Relaxed crystal structures

Mg3ZnSe4 (P-43m), relaxed in r2SCAN+rVV10:
{"group": "P-43m", "cell": {"a": 5.857}, "sites": [["Mg", "3c", 0, 0.5, 0.5], ["Zn", "1a", 0, 0, 0], ["Se", "4e", 0.2434, 0.2434, 0.2434]]}

Mg3Hg2Se5 (C2), relaxed in r2SCAN+rVV10:
{"group": "C2", "cell": {"a": 13.483, "b": 6.013, "c": 9.479, "beta": 135.08}, "sites": [["Mg", "2a", 0, 0, 0], ["Mg", "4c", 0.2012, -0.0034, 0.8029], ["Hg", "4c", 0.4024, -0.0047, 0.6033], ["Se", "2b", 0, 0.7633, 0.5], ["Se", "4c", 0.1068, 0.2366, 0.9105], ["Se", "4c", 0.1976, 0.747, 0.2885]]}
